Relaxed structures: F-43m BeS(110) on Cmcm Al2TiO5(010)

2 cells of BeS(110) on 1 of Al2TiO5(010), with [1-10] along [100]; the film is strained by +4.4% and −0.9% in the plane and −0.1% along its normal. The learned potential PET-MAD placed the film on the substrate, for up to three pairs of terminations. DFT then relaxed up to 6 Å on each side of the interface, with the rest of the substrate held and the rest of the film rigid, and the same atoms of each slab alone.

The interface (16 Al, 22 Be, 40 O, 22 S and 8 Ti atoms), relaxed in r2SCAN+rVV10:
108
Lattice="3.5901 0 0 0 9.6411 0 0 0 50.4" pbc="T T F"
O 3.589 0.972 6.941
O 3.586 3.851 6.938
Ti 3.589 2.413 7.963
Al 3.589 5.256 8.015
Al 0 9.207 8.019
O 1.794 5.519 8.209
O 1.795 8.951 8.213
O 3.589 7.234 8.663
O 1.794 2.412 8.9
O 3.589 0.617 9.525
O 3.589 4.205 9.522
Ti 1.794 7.231 9.483
Al 1.793 0.648 9.894
Al 1.793 4.171 9.894
O 1.794 5.931 10.755
O 1.793 8.529 10.757
O 1.794 1.138 11.629
O 1.794 3.681 11.629
Al 1.795 5.361 12.504
Al 1.795 9.101 12.504
Ti 1.795 2.41 12.919
O 0 5.46 12.94
O 0 9.002 12.94
O 1.795 7.231 13.382
O 0 2.41 13.669
O 1.795 0.639 14.111
O 1.795 4.182 14.111
Ti 0 7.231 14.132
Al 0 0.54 14.548
Al 0 4.28 14.548
O 0 5.948 15.442
O 0 8.514 15.442
O 0 1.127 16.273
O 0 3.693 16.273
Al 0 5.361 17.167
Al 0 9.101 17.167
Ti 0 2.41 17.583
O 1.795 5.46 17.604
O 1.795 9.002 17.604
O 0 7.231 18.046
O 1.795 2.41 18.333
O 0 0.639 18.775
O 0 4.182 18.775
Ti 1.795 7.231 18.796
Al 1.795 0.54 19.211
Al 1.795 4.28 19.211
O 1.79 5.963 20.107
O 1.802 8.485 20.135
O 1.794 1.102 20.916
O 1.793 3.697 20.912
Al 1.787 5.429 21.843
Al 1.806 8.98 21.906
Ti 1.784 2.399 22.173
O 3.582 5.477 22.207
O 0.01 8.937 22.34
O 3.577 2.422 22.969
O 1.799 7.299 23.172
O 1.796 0.686 23.344
O 1.773 4.13 23.379
Al 3.569 4.298 23.622
Al 0.006 0.611 23.689
Ti 0.125 7.367 24.14
O 3.479 5.569 24.807
O 3.505 9.052 24.998
S 1.539 1.735 26.14
Be 3.378 0.452 26.304
Be 3.349 5.757 26.36
S 1.529 6.964 26.4
Be 1.519 3.041 27.814
S 3.315 4.28 27.848
Be 1.525 8.049 28.131
S 3.324 9.156 28.127
Be 3.325 0.795 29.743
S 1.528 1.958 29.669
Be 3.323 5.489 29.652
S 1.529 6.68 29.708
Be 1.528 3.134 31.404
S 3.324 4.32 31.404
Be 1.528 7.954 31.404
S 3.324 9.141 31.404
Be 3.323 0.724 33.123
S 1.529 1.91 33.123
Be 3.323 5.544 33.123
S 1.529 6.731 33.123
Be 1.528 3.134 34.841
S 3.324 4.32 34.841
Be 1.528 7.954 34.841
S 3.324 9.141 34.841
Be 3.323 0.724 36.559
S 1.529 1.91 36.559
Be 3.323 5.544 36.559
S 1.529 6.731 36.559
Be 1.528 3.134 38.277
S 3.324 4.32 38.277
Be 1.528 7.954 38.277
S 3.324 9.141 38.277
Be 3.324 0.729 39.968
S 1.53 1.919 39.996
Be 3.324 5.549 39.968
S 1.53 6.739 39.996
Be 1.531 3.137 41.748
S 3.326 4.32 41.699
Be 1.531 7.957 41.748
S 3.326 9.14 41.699
Be 3.323 1.069 43.014
Be 3.323 5.89 43.014
S 1.529 1.962 43.482
S 1.529 6.782 43.482

The strained slab of F-43m BeS(110) alone (22 Be and 22 S atoms), relaxed in r2SCAN+rVV10:
44
Lattice="3.5901 0 0 0 9.6411 0 0 0 30.72" pbc="T T F"
S 1.54 1.888 6.716
S 1.539 6.708 6.716
Be 3.335 0.986 7.162
Be 3.334 5.807 7.162
Be 1.539 3.072 8.442
Be 1.539 7.892 8.441
S 3.334 4.257 8.498
S 3.334 9.078 8.498
Be 3.334 0.668 10.228
S 1.539 1.859 10.207
Be 3.334 5.489 10.228
S 1.539 6.679 10.207
Be 1.538 3.069 11.923
S 3.335 4.256 11.923
Be 1.538 7.89 11.923
S 3.335 9.077 11.923
Be 3.334 0.659 13.641
S 1.54 1.846 13.641
Be 3.334 5.48 13.641
S 1.54 6.666 13.641
Be 1.538 3.069 15.359
S 3.335 4.256 15.359
Be 1.538 7.89 15.359
S 3.335 9.077 15.359
Be 3.334 0.659 17.077
S 1.54 1.846 17.077
Be 3.334 5.48 17.077
S 1.54 6.666 17.077
Be 1.538 3.069 18.795
S 3.335 4.256 18.795
Be 1.538 7.89 18.795
S 3.335 9.077 18.795
Be 3.334 0.664 20.486
S 1.54 1.854 20.514
Be 3.334 5.485 20.486
S 1.54 6.675 20.514
S 3.337 4.255 22.217
S 3.337 9.076 22.217
Be 1.541 3.072 22.266
Be 1.541 7.893 22.266
Be 3.334 1.005 23.532
Be 3.334 5.825 23.532
S 1.54 1.897 24
S 1.54 6.718 24
